Relaxed structures: TaNb6

Biaxial strain was applied to TaNb6 in the (001) plane. Positive strain is tensile. The atoms and the rest of the lattice relaxed, so that the only stress is the imposed one.

TaNb6 (I4/mmm), relaxed in HSE06:
{"group": "I4/mmm", "cell": {"a": 3.288, "c": 23.091}, "sites": [["Nb", "4e", 0, 0, 0.143], ["Nb", "4e", 0, 0, 0.2857], ["Nb", "4e", 0, 0, 0.4277], ["Ta", "2a", 0, 0, 0]]}

TaNb6 (I4/mmm), +0.8% biaxial strain in the (001) plane, relaxed in r2SCAN:
{"group": "I4/mmm", "cell": {"a": 3.329, "c": 22.917}, "sites": [["Nb", "4e", 0, 0, 0.1427], ["Nb", "4e", 0, 0, 0.2857], ["Nb", "4e", 0, 0, 0.4283], ["Ta", "2a", 0, 0, 0]]}

TaNb6 (I4/mmm), +0.8% biaxial strain in the (001) plane, relaxed in PBEsol:
{"group": "I4/mmm", "cell": {"a": 3.296, "c": 22.737}, "sites": [["Nb", "4e", 0, 0, 0.1428], ["Nb", "4e", 0, 0, 0.2857], ["Nb", "4e", 0, 0, 0.4282], ["Ta", "2a", 0, 0, 0]]}

TaNb6 (I4/mmm), +0.8% biaxial strain in the (001) plane, relaxed in HSE06:
{"group": "I4/mmm", "cell": {"a": 3.315, "c": 22.867}, "sites": [["Nb", "4e", 0, 0, 0.143], ["Nb", "4e", 0, 0, 0.2857], ["Nb", "4e", 0, 0, 0.4277], ["Ta", "2a", 0, 0, 0]]}

TaNb6 (I4/mmm), +1.6% biaxial strain in the (001) plane, relaxed in r2SCAN:
{"group": "I4/mmm", "cell": {"a": 3.356, "c": 22.716}, "sites": [["Nb", "4e", 0, 0, 0.1427], ["Nb", "4e", 0, 0, 0.2857], ["Nb", "4e", 0, 0, 0.4283], ["Ta", "2a", 0, 0, 0]]}

TaNb6 (I4/mmm), +1.6% biaxial strain in the (001) plane, relaxed in PBEsol:
{"group": "I4/mmm", "cell": {"a": 3.322, "c": 22.524}, "sites": [["Nb", "4e", 0, 0, 0.1428], ["Nb", "4e", 0, 0, 0.2857], ["Nb", "4e", 0, 0, 0.4282], ["Ta", "2a", 0, 0, 0]]}

TaNb6 (I4/mmm), +1.6% biaxial strain in the (001) plane, relaxed in HSE06:
{"group": "I4/mmm", "cell": {"a": 3.341, "c": 22.672}, "sites": [["Nb", "4e", 0, 0, 0.143], ["Nb", "4e", 0, 0, 0.2856], ["Nb", "4e", 0, 0, 0.4278], ["Ta", "2a", 0, 0, 0]]}

TaNb6 (I4/mmm), +2.4% biaxial strain in the (001) plane, relaxed in r2SCAN:
{"group": "I4/mmm", "cell": {"a": 3.382, "c": 22.47}, "sites": [["Nb", "4e", 0, 0, 0.1427], ["Nb", "4e", 0, 0, 0.2857], ["Nb", "4e", 0, 0, 0.4283], ["Ta", "2a", 0, 0, 0]]}

TaNb6 (I4/mmm), +2.4% biaxial strain in the (001) plane, relaxed in PBEsol:
{"group": "I4/mmm", "cell": {"a": 3.348, "c": 22.293}, "sites": [["Nb", "4e", 0, 0, 0.1428], ["Nb", "4e", 0, 0, 0.2857], ["Nb", "4e", 0, 0, 0.4282], ["Ta", "2a", 0, 0, 0]]}

TaNb6 (I4/mmm), +2.4% biaxial strain in the (001) plane, relaxed in HSE06:
{"group": "I4/mmm", "cell": {"a": 3.367, "c": 22.435}, "sites": [["Nb", "4e", 0, 0, 0.1429], ["Nb", "4e", 0, 0, 0.2856], ["Nb", "4e", 0, 0, 0.4278], ["Ta", "2a", 0, 0, 0]]}

TaNb6 (I4/mmm), +2.4% biaxial strain in the (001) plane, other dimensions held, relaxed in r2SCAN:
{"group": "I4/mmm", "cell": {"a": 3.382, "c": 23.137}, "sites": [["Nb", "4e", 0, 0, 0.1426], ["Nb", "4e", 0, 0, 0.2857], ["Nb", "4e", 0, 0, 0.4284], ["Ta", "2a", 0, 0, 0]]}

TaNb6 (I4/mmm), +2.4% biaxial strain in the (001) plane, other dimensions held, relaxed in PBEsol:
{"group": "I4/mmm", "cell": {"a": 3.348, "c": 22.963}, "sites": [["Nb", "4e", 0, 0, 0.1427], ["Nb", "4e", 0, 0, 0.2857], ["Nb", "4e", 0, 0, 0.4283], ["Ta", "2a", 0, 0, 0]]}

TaNb6 (I4/mmm), +2.4% biaxial strain in the (001) plane, other dimensions held, relaxed in HSE06:
{"group": "I4/mmm", "cell": {"a": 3.367, "c": 23.087}, "sites": [["Nb", "4e", 0, 0, 0.1429], ["Nb", "4e", 0, 0, 0.2857], ["Nb", "4e", 0, 0, 0.4278], ["Ta", "2a", 0, 0, 0]]}
